Relaxed structures from a DFT study of Cr on Fe's site at the 1/2⟨111⟩ screw dislocation in Fe (Im-3m)

They can include metastable forms and reference structures, such as a clean host or a free molecule. Learned potentials proposed many of the starting structures, and made any amorphous part.

The defect in the dipole's cell (CrFe404, net moment 918 μB), relaxed in RPBE with the first 222 atoms held:
405
Lattice="17.6012 -18.291 1.1845 17.6012 18.291 -1.1845 0 0 7.4357" pbc="T T T"
Fe 18.175 15.226 -0.95
Fe 10.001 9.145 -0.533
Fe 13.5 7.113 -0.365
Fe 16.994 9.142 -0.29
Fe 20.509 11.158 -0.287
Fe 16.999 5.085 -0.235
Fe 16.999 13.2 -0.214
Fe 20.507 15.203 -0.15
Fe 5.326 5.087 -0.002
Fe 13.578 -1.058 0.101
Fe 8.832 3.096 0.226
Fe 8.832 7.13 0.232
Fe 4.082 -1.06 0.307
Fe 10.033 -3.1 0.448
Fe 12.335 9.144 0.402
Fe 10.02 -7.131 0.517
Fe 12.337 5.082 0.456
Fe 15.829 7.112 0.529
Fe 19.336 9.142 0.537
Fe 15.829 11.173 0.539
Fe 22.871 11.155 0.459
Fe 7.635 1 0.646
Fe 19.335 13.184 0.61
Fe 4.149 3.038 0.658
Fe 15.845 3.043 0.66
Fe 6.449 -5.12 0.797
Fe 12.371 0.982 0.752
Fe 15.905 -1.037 0.896
Fe 6.41 -1.088 1.049
Fe 7.658 5.109 0.974
Fe 19.435 -11.172 1.117
Fe 15.928 -9.142 1.119
Fe 19.435 -7.112 1.126
Fe 15.928 -5.101 1.067
Fe 12.411 -3.106 1.088
Fe 12.393 -7.132 1.207
Fe 11.17 7.123 1.181
Fe 22.929 -9.143 1.254
Fe 2.956 0.995 1.304
Fe 11.175 3.049 1.299
Fe 14.663 9.142 1.315
Fe 8.831 -5.116 1.43
Fe 8.832 -1.082 1.44
Fe 14.667 5.076 1.375
Fe 18.164 7.119 1.379
Fe 18.164 11.166 1.39
Fe 21.682 13.169 1.386
Fe 18.175 15.226 1.529
Fe 14.706 0.994 1.598
Fe 6.487 3.052 1.626
Fe 5.251 -3.109 1.784
Fe 14.756 -3.084 1.84
Fe 11.251 -1.086 1.834
Fe 18.265 -13.2 1.869
Fe 18.27 -9.142 1.946
Fe 18.265 -5.085 1.89
Fe 10.001 9.145 1.945
Fe 21.764 -11.173 2.012
Fe 14.754 -7.127 1.953
Fe 1.757 -1.038 1.991
Fe 10.005 5.107 1.962
Fe 11.213 -5.118 2.063
Fe 13.5 7.113 2.113
Fe 25.263 -9.144 2.189
Fe 5.29 0.982 2.15
Fe 16.999 5.085 2.244
Fe 16.994 9.142 2.188
Fe 20.509 11.158 2.192
Fe 7.643 -7.132 2.333
Fe 10.025 0.998 2.265
Fe 13.513 3.035 2.261
Fe 16.999 13.2 2.265
Fe 20.507 15.203 2.328
Fe 7.629 -3.101 2.423
Fe 5.326 5.086 2.477
Fe 17.088 -3.061 2.639
Fe 13.578 -1.058 2.58
Fe 20.597 -13.209 2.74
Fe 17.101 -11.165 2.743
Fe 8.832 3.096 2.705
Fe 8.832 7.13 2.711
Fe 20.601 -9.142 2.82
Fe 17.1 -7.119 2.755
Fe 13.581 -5.117 2.77
Fe 4.082 -1.06 2.785
Fe 24.094 -11.165 2.946
Fe 10.033 -3.1 2.927
Fe 12.337 5.082 2.934
Fe 12.335 9.143 2.881
Fe 22.871 11.155 2.938
Fe 10.02 -7.131 2.995
Fe 15.829 7.112 3.008
Fe 19.336 9.142 3.016
Fe 15.829 11.173 3.018
Fe 7.635 1 3.124
Fe 4.149 3.038 3.136
Fe 15.845 3.043 3.138
Fe 19.335 13.184 3.089
Fe 12.371 0.982 3.231
Fe 6.449 -5.12 3.276
Fe 19.419 -15.244 3.441
Fe 15.905 -1.037 3.375
Fe 15.928 -5.101 3.546
Fe 6.41 -1.088 3.527
Fe 7.658 5.109 3.453
Fe 19.435 -11.172 3.595
Fe 15.928 -9.142 3.596
Fe 19.435 -7.112 3.605
Fe 12.411 -3.106 3.567
Fe 22.929 -9.143 3.732
Fe 12.393 -7.132 3.685
Fe 11.17 7.123 3.659
Fe 2.956 0.995 3.783
Fe 11.175 3.049 3.777
Fe 14.663 9.142 3.793
Fe 8.831 -5.116 3.909
Fe 8.831 -1.082 3.919
Fe 14.667 5.076 3.853
Fe 18.164 7.119 3.858
Fe 18.164 11.166 3.868
Fe 21.682 13.169 3.865
Fe 18.175 15.226 4.007
Fe 14.706 0.994 4.076
Fe 6.487 3.052 4.104
Fe 18.265 -13.2 4.348
Fe 5.251 -3.109 4.263
Fe 14.755 -3.084 4.319
Fe 11.251 -1.086 4.313
Fe 18.27 -9.142 4.425
Fe 14.754 -7.127 4.431
Fe 18.265 -5.085 4.37
Fe 10.005 5.107 4.44
Fe 10.001 9.145 4.424
Fe 21.764 -11.173 4.492
Fe 11.213 -5.118 4.542
Fe 1.757 -1.038 4.47
Fe 5.29 0.982 4.629
Fe 13.5 7.113 4.592
Fe 25.263 -9.144 4.668
Fe 10.025 0.998 4.744
Fe 13.513 3.035 4.74
Fe 16.999 5.085 4.722
Fe 16.994 9.142 4.667
Fe 20.509 11.158 4.67
Fe 16.999 13.2 4.744
Fe 7.643 -7.132 4.812
Fe 20.507 15.203 4.807
Fe 7.629 -3.101 4.901
Fe 5.326 5.087 4.956
Fe 17.088 -3.061 5.119
Fe 13.578 -1.058 5.058
Fe 20.597 -13.209 5.218
Fe 17.1 -11.165 5.223
Fe 17.1 -7.119 5.234
Fe 13.581 -5.117 5.249
Fe 8.832 3.096 5.183
Fe 8.832 7.13 5.19
Fe 20.601 -9.142 5.298
Fe 4.082 -1.06 5.263
Fe 24.094 -11.165 5.425
Fe 10.033 -3.1 5.405
Fe 12.337 5.082 5.413
Fe 12.335 9.144 5.36
Fe 22.871 11.155 5.416
Fe 10.02 -7.131 5.474
Fe 15.829 7.112 5.486
Fe 19.336 9.142 5.494
Fe 15.829 11.173 5.496
Fe 7.635 1 5.603
Fe 4.149 3.038 5.614
Fe 15.845 3.043 5.617
Fe 19.335 13.184 5.568
Fe 12.371 0.982 5.71
Fe 6.449 -5.12 5.755
Fe 19.419 -15.244 5.918
Fe 15.905 -1.037 5.853
Fe 7.658 5.109 5.932
Fe 15.928 -5.101 6.024
Fe 12.411 -3.106 6.045
Fe 6.41 -1.088 6.005
Fe 19.435 -11.172 6.074
Fe 15.928 -9.142 6.075
Fe 19.435 -7.112 6.084
Fe 11.17 7.123 6.138
Fe 22.929 -9.143 6.211
Fe 12.393 -7.132 6.164
Fe 2.956 0.995 6.262
Fe 11.175 3.049 6.256
Fe 14.667 5.076 6.332
Fe 18.164 7.119 6.337
Fe 14.663 9.142 6.272
Fe 18.164 11.166 6.347
Fe 21.682 13.169 6.343
Fe 8.831 -5.116 6.387
Fe 8.831 -1.082 6.398
Fe 14.706 0.994 6.555
Fe 6.487 3.052 6.583
Fe 5.251 -3.109 6.742
Fe 18.265 -13.2 6.825
Fe 18.265 -5.085 6.848
Fe 14.755 -3.084 6.796
Fe 11.251 -1.086 6.792
Fe 18.27 -9.142 6.903
Fe 14.754 -7.127 6.91
Fe 1.757 -1.038 6.949
Fe 10.005 5.107 6.919
Fe 21.764 -11.173 6.969
Fe 11.213 -5.118 7.021
Fe 25.263 -9.144 7.146
Fe 5.29 0.982 7.108
Fe 10.025 0.998 7.223
Fe 13.513 3.035 7.219
Fe 7.643 -7.132 7.291
Fe 7.629 -3.101 7.38
Fe 17.088 -3.061 7.596
Fe 20.597 -13.209 7.696
Fe 17.1 -11.165 7.701
Fe 17.1 -7.119 7.711
Fe 13.581 -5.117 7.726
Fe 20.601 -9.142 7.776
Fe 24.094 -11.165 7.903
Fe 19.419 -15.244 8.397
Fe 24.059 9.144 -0.445
Fe 13.501 11.174 -0.356
Fe 20.51 7.128 -0.297
Fe 20.507 3.085 -0.187
Fe 17.034 1.014 -0.054
Fe 30.012 3.105 -0.126
Fe 17.034 17.276 -0.004
Cr 26.434 1.083 0.213
Fe 26.433 5.109 0.225
Fe 24.093 -3.044 0.355
Fe 32.308 -0.995 0.353
Fe 22.872 7.131 0.448
Fe 24.095 -7.122 0.475
Fe 28.853 1.088 0.613
Fe 22.856 3.102 0.564
Fe 19.335 5.101 0.588
Fe 27.606 -5.107 0.682
Fe 15.845 15.245 0.695
Fe 19.359 1.037 0.757
Fe 22.896 -0.98 0.899
Fe 28.813 5.114 0.86
Fe 15.93 -13.184 1.046
Fe 19.42 -3.043 0.995
Fe 31.114 -3.037 0.999
Fe 27.629 -0.998 1.004
Fe 25.245 7.13 1.137
Fe 12.393 -11.156 1.197
Fe 22.929 -5.081 1.199
Fe 25.235 3.098 1.205
Fe 11.17 11.165 1.189
Fe 21.691 9.144 1.313
Fe 8.832 -9.146 1.42
Fe 26.433 -7.13 1.424
Fe 26.439 -3.089 1.431
Fe 31.185 1.061 1.356
Fe 21.681 5.118 1.363
Fe 14.668 13.21 1.396
Fe 21.687 1.058 1.55
Fe 18.175 3.062 1.494
Fe 18.231 -17.275 1.662
Fe 29.939 -5.087 1.658
Fe 18.23 -1.014 1.708
Fe 27.641 3.106 1.721
Fe 14.76 -15.202 1.808
Fe 27.621 7.13 1.801
Fe 14.755 -11.157 1.942
Fe 21.752 -3.034 1.872
Fe 25.239 -1.007 1.875
Fe 21.764 -7.112 2.021
Fe 29.967 -0.982 1.983
Fe 24.059 9.144 2.033
Fe 11.206 -9.145 2.101
Fe 33.512 1.039 2.146
Fe 24.049 5.119 2.069
Fe 13.501 11.173 2.122
Fe 25.26 -5.107 2.173
Fe 20.509 7.128 2.181
Fe 24.011 1.081 2.295
Fe 20.508 3.084 2.292
Fe 17.034 1.014 2.425
Fe 30.012 3.109 2.353
Fe 28.778 -3.056 2.511
Fe 20.559 -0.994 2.535
Fe 17.035 17.276 2.475
Fe 17.091 -15.225 2.606
Fe 13.582 -13.17 2.749
Fe 26.435 1.081 2.69
Fe 26.434 5.11 2.702
Fe 13.573 -9.143 2.821
Fe 20.597 -5.076 2.758
Fe 24.089 -3.051 2.834
Fe 32.307 -0.995 2.831
Fe 22.869 7.135 2.928
Fe 24.094 -7.123 2.953
Fe 22.854 3.103 3.043
Fe 28.855 1.088 3.091
Fe 19.336 5.101 3.067
Fe 27.606 -5.11 3.161
Fe 19.359 1.037 3.236
Fe 15.844 15.245 3.173
Fe 28.816 5.121 3.339
Fe 22.895 -0.981 3.379
Fe 15.93 -13.184 3.524
Fe 19.42 -3.042 3.474
Fe 31.114 -3.038 3.478
Fe 27.625 -1.001 3.479
Fe 25.245 7.129 3.615
Fe 12.393 -11.155 3.675
Fe 22.927 -5.083 3.678
Fe 25.232 3.096 3.682
Fe 11.17 11.164 3.668
Fe 31.184 1.061 3.833
Fe 21.684 5.116 3.841
Fe 21.691 9.144 3.792
Fe 8.832 -9.146 3.899
Fe 26.433 -7.13 3.902
Fe 26.433 -3.096 3.909
Fe 14.668 13.21 3.875
Fe 21.684 1.059 4.028
Fe 18.175 3.062 3.972
Fe 18.231 -17.275 4.141
Fe 29.939 -5.088 4.137
Fe 18.229 -1.014 4.186
Fe 27.635 3.097 4.195
Fe 14.758 -15.203 4.287
Fe 25.243 -0.997 4.349
Fe 27.621 7.13 4.281
Fe 14.755 -11.157 4.42
Fe 21.752 -3.035 4.35
Fe 21.764 -7.113 4.5
Fe 29.972 -0.982 4.464
Fe 24.051 5.118 4.547
Fe 24.059 9.144 4.512
Fe 11.206 -9.144 4.579
Fe 33.508 1.038 4.624
Fe 13.5 11.173 4.601
Fe 25.259 -5.107 4.651
Fe 20.51 7.128 4.66
Fe 24.014 1.085 4.776
Fe 20.508 3.084 4.771
Fe 30.014 3.107 4.832
Fe 17.033 1.014 4.903
Fe 28.778 -3.055 4.988
Fe 20.56 -0.994 5.014
Fe 17.035 17.276 4.953
Fe 17.09 -15.225 5.085
Fe 13.582 -13.17 5.228
Fe 20.597 -5.076 5.237
Fe 26.433 1.081 5.173
Fe 26.433 5.11 5.184
Fe 13.574 -9.142 5.3
Fe 24.089 -3.051 5.311
Fe 32.308 -0.995 5.31
Fe 24.094 -7.123 5.432
Fe 22.872 7.132 5.406
Fe 22.856 3.105 5.521
Fe 19.336 5.101 5.545
Fe 27.605 -5.109 5.639
Fe 28.858 1.085 5.571
Fe 19.355 1.037 5.713
Fe 15.845 15.245 5.652
Fe 28.818 5.122 5.817
Fe 22.9 -0.982 5.86
Fe 15.93 -13.184 6.003
Fe 19.42 -3.043 5.952
Fe 31.114 -3.037 5.956
Fe 27.629 -1.01 5.954
Fe 25.245 7.129 6.095
Fe 11.17 11.166 6.146
Fe 12.396 -11.152 6.152
Fe 22.928 -5.082 6.157
Fe 25.226 3.104 6.155
Fe 31.181 1.061 6.311
Fe 21.684 5.116 6.32
Fe 21.691 9.143 6.27
Fe 8.832 -9.146 6.377
Fe 26.432 -7.13 6.381
Fe 26.427 -3.089 6.387
Fe 14.668 13.21 6.353
Fe 21.683 1.059 6.505
Fe 18.175 3.062 6.451
Fe 18.23 -17.275 6.619
Fe 29.938 -5.086 6.616
Fe 18.23 -1.014 6.665
Fe 27.632 3.099 6.672
Fe 14.758 -15.203 6.765
Fe 21.753 -3.034 6.829
Fe 25.239 -0.994 6.824
Fe 27.621 7.132 6.759
Fe 14.756 -11.157 6.899
Fe 29.971 -0.981 6.945
Fe 21.764 -7.112 6.978
Fe 24.054 5.112 7.026
Fe 11.206 -9.144 7.058
Fe 25.26 -5.105 7.13
Fe 33.508 1.039 7.102
Fe 24.015 1.085 7.253
Fe 28.774 -3.048 7.467
Fe 20.559 -0.995 7.492
Fe 17.09 -15.226 7.563
Fe 13.585 -13.169 7.706
Fe 20.597 -5.076 7.716
Fe 13.574 -9.142 7.779

The defect in the dipole's cell (CrFe404, net moment 918.6 μB), relaxed in RPBE with the first 222 atoms held:
405
Lattice="17.6012 -18.291 1.1845 17.6012 18.291 -1.1845 0 0 7.4357" pbc="T T T"
Fe 18.175 15.226 -0.95
Fe 10.001 9.145 -0.533
Fe 13.5 7.113 -0.365
Fe 13.5 11.173 -0.357
Fe 16.994 9.142 -0.29
Fe 20.509 11.158 -0.287
Fe 16.999 5.085 -0.235
Fe 16.999 13.2 -0.214
Fe 17.034 1.014 -0.053
Fe 20.507 15.203 -0.15
Fe 5.326 5.087 -0.002
Fe 13.578 -1.058 0.101
Fe 8.832 3.096 0.226
Fe 8.832 7.13 0.232
Fe 4.082 -1.06 0.307
Fe 10.033 -3.1 0.448
Fe 12.335 9.144 0.402
Fe 24.094 -7.122 0.476
Fe 12.337 5.082 0.456
Fe 15.829 7.112 0.529
Fe 19.336 9.142 0.537
Fe 15.829 11.173 0.539
Fe 7.635 1 0.646
Fe 19.335 13.184 0.61
Fe 4.149 3.038 0.658
Fe 15.845 3.043 0.66
Fe 6.449 -5.12 0.797
Fe 12.371 0.982 0.752
Fe 15.905 -1.037 0.896
Fe 19.419 -3.043 0.995
Fe 6.41 -1.088 1.049
Fe 7.658 5.109 0.974
Fe 19.435 -11.172 1.117
Fe 19.435 -7.112 1.126
Fe 15.928 -5.101 1.067
Fe 12.411 -3.106 1.088
Fe 11.17 7.123 1.181
Fe 11.17 11.165 1.188
Fe 22.929 -9.143 1.254
Fe 2.956 0.995 1.304
Fe 11.175 3.049 1.299
Fe 14.663 9.142 1.315
Fe 26.432 -7.129 1.424
Fe 8.831 -5.116 1.43
Fe 8.832 -1.082 1.44
Fe 14.667 5.076 1.375
Fe 18.164 7.119 1.379
Fe 18.164 11.166 1.39
Fe 21.682 13.169 1.386
Fe 18.175 15.226 1.529
Fe 14.706 0.994 1.598
Fe 6.487 3.052 1.626
Fe 18.229 -1.014 1.708
Fe 5.251 -3.109 1.784
Fe 14.756 -3.084 1.84
Fe 11.251 -1.086 1.834
Fe 18.27 -9.142 1.946
Fe 18.265 -5.085 1.89
Fe 10.001 9.145 1.945
Fe 21.764 -11.173 2.012
Fe 21.764 -7.112 2.022
Fe 1.757 -1.038 1.991
Fe 10.005 5.107 1.962
Fe 11.213 -5.118 2.063
Fe 13.5 7.113 2.113
Fe 13.5 11.173 2.122
Fe 25.263 -9.144 2.189
Fe 5.29 0.982 2.15
Fe 16.999 5.085 2.244
Fe 16.994 9.142 2.188
Fe 20.509 11.158 2.192
Fe 10.025 0.998 2.265
Fe 13.513 3.035 2.261
Fe 16.999 13.2 2.265
Fe 20.507 15.203 2.328
Fe 7.629 -3.101 2.423
Fe 17.034 1.014 2.425
Fe 5.326 5.086 2.477
Fe 17.088 -3.061 2.639
Fe 13.578 -1.058 2.58
Fe 20.597 -13.209 2.74
Fe 8.832 3.096 2.705
Fe 8.832 7.13 2.711
Fe 20.601 -9.142 2.82
Fe 17.1 -7.119 2.755
Fe 13.581 -5.117 2.77
Fe 20.597 -5.076 2.76
Fe 4.082 -1.06 2.785
Fe 24.094 -11.165 2.946
Fe 10.033 -3.1 2.927
Fe 12.337 5.082 2.934
Fe 12.335 9.143 2.881
Fe 24.094 -7.122 2.954
Fe 15.829 7.112 3.008
Fe 19.336 9.142 3.016
Fe 15.829 11.173 3.018
Fe 7.635 1 3.124
Fe 4.149 3.038 3.136
Fe 15.845 3.043 3.138
Fe 19.335 13.184 3.089
Fe 12.371 0.982 3.231
Fe 6.449 -5.12 3.276
Fe 15.905 -1.037 3.375
Fe 15.928 -5.101 3.546
Fe 19.419 -3.043 3.475
Fe 6.41 -1.088 3.527
Fe 7.658 5.109 3.453
Fe 19.435 -11.172 3.595
Fe 19.435 -7.112 3.605
Fe 12.411 -3.106 3.567
Fe 22.929 -9.143 3.732
Fe 11.17 7.123 3.659
Fe 11.17 11.165 3.667
Fe 2.956 0.995 3.783
Fe 11.175 3.049 3.777
Fe 14.663 9.142 3.793
Fe 26.432 -7.13 3.903
Fe 8.831 -5.116 3.909
Fe 8.831 -1.082 3.919
Fe 14.667 5.076 3.853
Fe 18.164 7.119 3.858
Fe 18.164 11.166 3.868
Fe 21.682 13.169 3.865
Fe 18.175 15.226 4.007
Fe 14.706 0.994 4.076
Fe 6.487 3.052 4.104
Fe 18.229 -1.014 4.188
Fe 5.251 -3.109 4.263
Fe 14.755 -3.084 4.319
Fe 11.251 -1.086 4.313
Fe 18.27 -9.142 4.425
Fe 18.265 -5.085 4.37
Fe 10.005 5.107 4.44
Fe 10.001 9.145 4.424
Fe 21.764 -11.173 4.492
Fe 21.764 -7.112 4.5
Fe 11.213 -5.118 4.542
Fe 1.757 -1.038 4.47
Fe 5.29 0.982 4.629
Fe 13.5 7.113 4.592
Fe 13.5 11.173 4.6
Fe 25.263 -9.144 4.668
Fe 10.025 0.998 4.744
Fe 13.513 3.035 4.74
Fe 16.999 5.085 4.722
Fe 16.994 9.142 4.667
Fe 20.509 11.158 4.67
Fe 16.999 13.2 4.744
Fe 20.507 15.203 4.807
Fe 7.629 -3.101 4.901
Fe 17.034 1.014 4.904
Fe 5.326 5.087 4.956
Fe 17.088 -3.061 5.119
Fe 13.578 -1.058 5.058
Fe 20.597 -13.209 5.218
Fe 17.1 -7.119 5.234
Fe 13.581 -5.117 5.249
Fe 20.597 -5.076 5.237
Fe 8.832 3.096 5.183
Fe 8.832 7.13 5.19
Fe 20.601 -9.142 5.298
Fe 4.082 -1.06 5.263
Fe 24.094 -11.165 5.425
Fe 24.094 -7.122 5.433
Fe 10.033 -3.1 5.405
Fe 12.337 5.082 5.413
Fe 12.335 9.144 5.36
Fe 15.829 7.112 5.486
Fe 19.336 9.142 5.494
Fe 15.829 11.173 5.496
Fe 7.635 1 5.603
Fe 4.149 3.038 5.614
Fe 15.845 3.043 5.617
Fe 19.335 13.184 5.568
Fe 12.371 0.982 5.71
Fe 6.449 -5.12 5.755
Fe 15.905 -1.037 5.853
Fe 7.658 5.109 5.932
Fe 15.928 -5.101 6.024
Fe 12.411 -3.106 6.045
Fe 19.419 -3.043 5.954
Fe 6.41 -1.088 6.005
Fe 19.435 -11.172 6.074
Fe 19.435 -7.112 6.084
Fe 11.17 7.123 6.138
Fe 11.17 11.165 6.146
Fe 22.929 -9.143 6.211
Fe 2.956 0.995 6.262
Fe 11.175 3.049 6.256
Fe 14.667 5.076 6.332
Fe 18.164 7.119 6.337
Fe 14.663 9.142 6.272
Fe 18.164 11.166 6.347
Fe 21.682 13.169 6.343
Fe 26.432 -7.129 6.381
Fe 8.831 -5.116 6.387
Fe 8.831 -1.082 6.398
Fe 14.706 0.994 6.555
Fe 6.487 3.052 6.583
Fe 5.251 -3.109 6.742
Fe 18.229 -1.014 6.666
Fe 18.265 -5.085 6.848
Fe 14.755 -3.084 6.796
Fe 11.251 -1.086 6.792
Fe 18.27 -9.142 6.903
Fe 1.757 -1.038 6.949
Fe 10.005 5.107 6.919
Fe 21.764 -11.173 6.969
Fe 21.764 -7.112 6.978
Fe 11.213 -5.118 7.021
Fe 25.263 -9.144 7.146
Fe 5.29 0.982 7.108
Fe 10.025 0.998 7.223
Fe 13.513 3.035 7.219
Fe 7.629 -3.101 7.38
Fe 17.088 -3.061 7.596
Fe 20.597 -13.209 7.696
Fe 17.1 -7.119 7.711
Fe 13.581 -5.117 7.726
Fe 20.597 -5.076 7.716
Fe 20.601 -9.142 7.776
Fe 24.094 -11.165 7.903
Fe 24.059 9.143 -0.447
Fe 20.51 7.128 -0.299
Fe 20.507 3.084 -0.187
Fe 30.017 3.107 -0.121
Fe 17.035 17.276 -0.003
Fe 26.424 1.07 0.228
Fe 26.434 5.116 0.223
Fe 24.09 -3.048 0.355
Fe 32.307 -0.994 0.355
Fe 22.87 7.133 0.447
Fe 10.02 -7.131 0.516
Fe 22.871 11.156 0.459
Fe 28.854 1.085 0.617
Fe 22.853 3.105 0.562
Fe 19.335 5.101 0.587
Fe 27.607 -5.108 0.682
Fe 15.845 15.244 0.696
Fe 19.358 1.037 0.758
Fe 22.892 -0.983 0.9
Fe 28.818 5.12 0.861
Fe 15.933 -13.183 1.048
Fe 31.116 -3.039 1.001
Fe 27.629 -0.997 1.014
Fe 15.929 -9.142 1.118
Fe 25.242 7.133 1.136
Fe 12.391 -11.16 1.196
Fe 12.393 -7.132 1.206
Fe 22.928 -5.081 1.2
Fe 25.228 3.098 1.202
Fe 21.69 9.144 1.312
Fe 8.832 -9.145 1.419
Fe 26.433 -3.096 1.43
Fe 31.177 1.061 1.355
Fe 21.683 5.117 1.361
Fe 14.668 13.209 1.396
Fe 18.175 3.062 1.494
Fe 21.685 1.058 1.55
Fe 18.23 -17.276 1.662
Fe 29.939 -5.086 1.658
Fe 27.634 3.096 1.716
Fe 14.763 -15.203 1.813
Fe 27.623 7.126 1.798
Fe 18.267 -13.2 1.87
Fe 14.755 -11.158 1.943
Fe 21.751 -3.035 1.872
Fe 25.237 -0.999 1.865
Fe 14.754 -7.127 1.952
Fe 29.975 -0.985 1.991
Fe 24.056 9.148 2.033
Fe 11.206 -9.145 2.1
Fe 33.508 1.039 2.147
Fe 24.053 5.114 2.064
Fe 25.259 -5.107 2.173
Fe 20.51 7.128 2.18
Fe 7.643 -7.132 2.333
Fe 24.015 1.085 2.293
Fe 20.507 3.084 2.291
Fe 30.012 3.107 2.357
Fe 28.777 -3.053 2.511
Fe 20.558 -0.994 2.535
Fe 17.035 17.276 2.475
Fe 17.096 -15.225 2.61
Fe 13.58 -13.172 2.75
Fe 17.101 -11.165 2.745
Fe 26.43 1.081 2.703
Fe 26.433 5.112 2.702
Fe 13.574 -9.143 2.821
Fe 24.089 -3.049 2.834
Fe 32.307 -0.994 2.834
Fe 22.872 7.131 2.924
Fe 22.87 11.157 2.938
Fe 10.02 -7.131 2.995
Fe 22.851 3.105 3.039
Fe 28.852 1.087 3.094
Fe 19.335 5.101 3.065
Fe 27.606 -5.109 3.161
Fe 19.358 1.036 3.236
Fe 15.846 15.244 3.174
Fe 28.815 5.115 3.336
Fe 19.422 -15.244 3.442
Fe 22.893 -0.981 3.378
Fe 15.93 -13.185 3.526
Fe 31.116 -3.041 3.479
Fe 27.629 -1 3.494
Fe 15.929 -9.141 3.597
Fe 25.243 7.131 3.614
Fe 12.395 -11.155 3.674
Fe 12.393 -7.131 3.684
Fe 22.928 -5.082 3.679
Fe 25.231 3.099 3.681
Fe 31.18 1.062 3.836
Fe 21.683 5.116 3.839
Fe 21.691 9.143 3.79
Fe 8.832 -9.147 3.897
Fe 26.432 -3.097 3.908
Fe 14.668 13.21 3.875
Fe 21.685 1.059 4.029
Fe 18.174 3.062 3.972
Fe 18.231 -17.275 4.141
Fe 29.939 -5.087 4.137
Fe 27.632 3.098 4.193
Fe 14.759 -15.203 4.291
Fe 18.267 -13.2 4.349
Fe 25.238 -0.999 4.344
Fe 27.62 7.125 4.28
Fe 14.755 -11.158 4.421
Fe 14.755 -7.126 4.43
Fe 21.751 -3.035 4.351
Fe 29.977 -0.986 4.467
Fe 24.054 5.116 4.544
Fe 24.059 9.144 4.511
Fe 11.206 -9.145 4.578
Fe 33.507 1.038 4.625
Fe 25.259 -5.107 4.652
Fe 20.51 7.127 4.659
Fe 7.643 -7.132 4.811
Fe 24.017 1.085 4.773
Fe 20.502 3.084 4.769
Fe 30.016 3.107 4.835
Fe 28.777 -3.054 4.989
Fe 20.558 -0.994 5.014
Fe 17.035 17.276 4.954
Fe 17.09 -15.226 5.087
Fe 13.581 -13.172 5.23
Fe 17.101 -11.165 5.223
Fe 26.429 1.079 5.176
Fe 26.43 5.117 5.177
Fe 13.577 -9.138 5.298
Fe 24.089 -3.049 5.313
Fe 32.309 -0.995 5.312
Fe 22.872 7.13 5.404
Fe 22.871 11.155 5.416
Fe 10.02 -7.131 5.473
Fe 22.848 3.105 5.517
Fe 19.335 5.102 5.544
Fe 27.606 -5.109 5.639
Fe 28.854 1.081 5.572
Fe 19.358 1.036 5.715
Fe 15.845 15.245 5.653
Fe 28.816 5.122 5.815
Fe 19.42 -15.244 5.92
Fe 22.892 -0.981 5.857
Fe 15.93 -13.184 6.005
Fe 31.115 -3.037 5.959
Fe 27.63 -0.999 5.969
Fe 15.93 -9.141 6.075
Fe 25.247 7.125 6.092
Fe 12.397 -11.151 6.151
Fe 12.393 -7.131 6.163
Fe 22.927 -5.082 6.157
Fe 25.231 3.1 6.158
Fe 31.181 1.061 6.313
Fe 21.68 5.118 6.318
Fe 21.691 9.143 6.269
Fe 8.832 -9.147 6.376
Fe 26.433 -3.096 6.386
Fe 14.668 13.21 6.353
Fe 21.683 1.058 6.507
Fe 18.174 3.062 6.451
Fe 18.23 -17.275 6.619
Fe 29.938 -5.086 6.616
Cr 27.633 3.105 6.673
Fe 14.755 -15.203 6.768
Fe 18.267 -13.2 6.827
Fe 21.751 -3.035 6.829
Fe 25.24 -0.996 6.822
Fe 27.622 7.129 6.757
Fe 14.758 -11.156 6.9
Fe 14.755 -7.127 6.909
Fe 29.973 -0.979 6.949
Fe 24.052 5.114 7.022
Fe 11.206 -9.143 7.057
Fe 25.259 -5.106 7.13
Fe 33.509 1.038 7.104
Fe 7.643 -7.132 7.29
Fe 24.013 1.086 7.251
Fe 28.777 -3.051 7.468
Fe 20.558 -0.994 7.492
Fe 17.091 -15.226 7.566
Fe 13.583 -13.171 7.707
Fe 17.102 -11.165 7.702
Fe 13.574 -9.143 7.778
Fe 19.421 -15.244 8.399
